Relaxed surfaces of MgNi2In (Fm-3m)

Miller indices refer to the conventional cell with roughly a = 6.1 Å. A slab's termination, or an adsorbate's site, needn't be the most stable one. Unless it was free, the lattice is the bulk crystal's, which may come from another functional.

A (110) slab (7 In, 7 Mg and 14 Ni atoms), relaxed in PBEsol:
28
Lattice="4.3108 0 0 0 6.0964 0 0 0 27.2725" pbc="T T F"
Mg 0 0 7.011
In 0 3.048 6.976
Ni 2.155 1.688 7.384
Ni 2.155 4.409 7.384
Ni 0 1.538 9.235
Ni 0 4.559 9.235
In 2.155 0 9.32
Mg 2.155 3.048 9.452
Mg 0 0 11.441
Ni 2.155 1.498 11.503
In 0 3.048 11.476
Ni 2.155 4.599 11.503
In 2.155 0 13.636
Ni 0 1.509 13.636
Mg 2.155 3.048 13.636
Ni 0 4.587 13.636
Mg 0 0 15.831
Ni 2.155 1.498 15.769
In 0 3.048 15.796
Ni 2.155 4.599 15.769
Mg 2.155 3.048 17.821
In 2.155 0 17.952
Ni 0 1.538 18.038
Ni 0 4.559 18.038
Ni 2.155 1.688 19.888
Ni 2.155 4.409 19.888
Mg 0 0 20.262
In 0 3.048 20.296

A (331) slab (16 In, 16 Mg and 32 Ni atoms), relaxed in PBEsol:
64
Lattice="4.3108 0 0 0 18.7905 0 0 0 25.529" pbc="T T F"
Mg 0 18.782 7.253
In 0 15.785 7.687
In 2.155 6.363 7.763
Ni 2.155 17.169 7.823
Ni 0 7.647 7.876
Mg 2.155 3.429 8.345
Ni 0 5.079 8.411
Mg 0 12.854 8.406
Ni 2.155 14.554 8.379
Ni 0 2.022 9.042
In 0 9.884 9.072
Ni 2.155 11.325 9.109
In 2.155 0.54 9.22
Ni 2.155 8.438 9.474
Ni 0 17.781 9.61
Mg 0 6.931 10.134
Mg 2.155 16.342 10.113
Ni 0 14.85 10.243
Ni 2.155 5.385 10.302
In 2.155 13.354 10.632
In 0 3.976 10.698
Ni 0 11.798 10.926
Ni 2.155 2.5 10.961
Mg 0 0.982 11.381
Mg 2.155 10.332 11.38
Ni 0 8.948 11.718
Ni 2.155 18.324 11.724
In 2.155 7.411 12.047
In 0 16.791 12.088
Ni 2.155 15.285 12.443
Ni 0 5.93 12.495
Mg 0 13.822 12.719
Mg 2.155 4.474 12.81
Ni 2.155 12.366 13.034
Ni 0 3.011 13.086
In 2.155 1.505 13.441
In 0 10.885 13.482
Ni 2.155 9.348 13.811
Ni 0 18.762 13.805
Mg 0 7.964 14.149
Mg 2.155 17.314 14.148
Ni 2.155 6.498 14.603
Ni 0 15.796 14.568
In 2.155 14.32 14.831
In 0 4.942 14.897
Ni 0 12.911 15.227
Ni 2.155 3.446 15.286
Mg 0 1.954 15.416
Mg 2.155 11.365 15.395
Ni 2.155 0.515 15.919
Ni 0 9.858 16.055
In 0 17.756 16.309
Ni 0 6.971 16.42
In 2.155 8.412 16.457
Ni 2.155 16.274 16.487
Ni 0 3.742 17.15
Mg 2.155 5.442 17.123
Ni 2.155 13.217 17.118
Mg 0 14.867 17.184
Ni 0 1.127 17.706
Ni 2.155 10.649 17.653
In 2.155 2.511 17.842
In 0 11.933 17.766
Mg 2.155 18.305 18.276

A (111) slab (4 In, 4 Mg and 8 Ni atoms), relaxed in PBEsol with the first 6 atoms held:
16
Lattice="4.3108 0 0 -2.1554 3.7333 0 0 0 27.5392" pbc="T T F"
In 2.155 1.244 11.57
Ni 0 0 12.45
Mg 0 2.489 13.33
Ni 2.155 1.244 14.21
In 0 0 15.09
Ni 0 2.489 15.969
Ni 0 0 7.535
In 0 2.489 7.944
Ni 2.155 1.244 8.806
Mg 0 0 9.9
Ni 0 2.489 10.711
Mg 2.155 1.244 16.802
Ni 0 0 17.743
In 0 2.489 18.667
Ni 2.155 1.244 19.305
Mg 0 0 20.364

A (221) slab (11 In, 11 Mg and 22 Ni atoms), relaxed in PBEsol:
44
Lattice="4.3108 0 0 0 12.9325 0 0 0 25.5168" pbc="T T F"
Ni 2.155 4.092 7.547
In 0 2.811 7.57
Mg 2.155 9.4 7.744
Ni 2.155 1.602 8.347
In 2.155 6.437 8.52
Ni 0 7.845 8.452
Mg 0 12.884 8.487
Ni 0 5.057 9.076
Ni 2.155 11.552 9.318
In 0 10.101 9.649
Mg 2.155 3.619 9.869
Ni 0 2.114 10.205
Ni 2.155 8.564 10.172
In 2.155 0.737 10.736
Mg 0 7.147 10.792
Ni 2.155 5.793 11.217
Ni 0 12.211 11.197
In 0 4.318 11.729
Mg 2.155 10.751 11.753
Ni 0 9.356 12.208
Ni 2.155 2.877 12.312
Mg 0 1.437 12.758
In 2.155 7.903 12.758
Ni 2.155 12.93 13.205
Ni 0 6.45 13.309
Mg 2.155 5.056 13.764
In 0 11.488 13.788
Ni 0 3.595 14.32
Ni 2.155 10.014 14.3
Mg 0 8.659 14.725
In 2.155 2.137 14.78
Ni 0 0.76 15.312
Ni 2.155 7.242 15.345
Mg 2.155 12.187 15.648
In 0 5.706 15.868
Ni 2.155 4.254 16.198
Ni 0 10.75 16.441
Mg 0 2.922 17.029
In 2.155 9.37 16.997
Ni 0 7.961 17.065
Ni 2.155 1.272 17.169
Mg 2.155 6.406 17.772
In 0 0.063 17.946
Ni 2.155 11.714 17.97
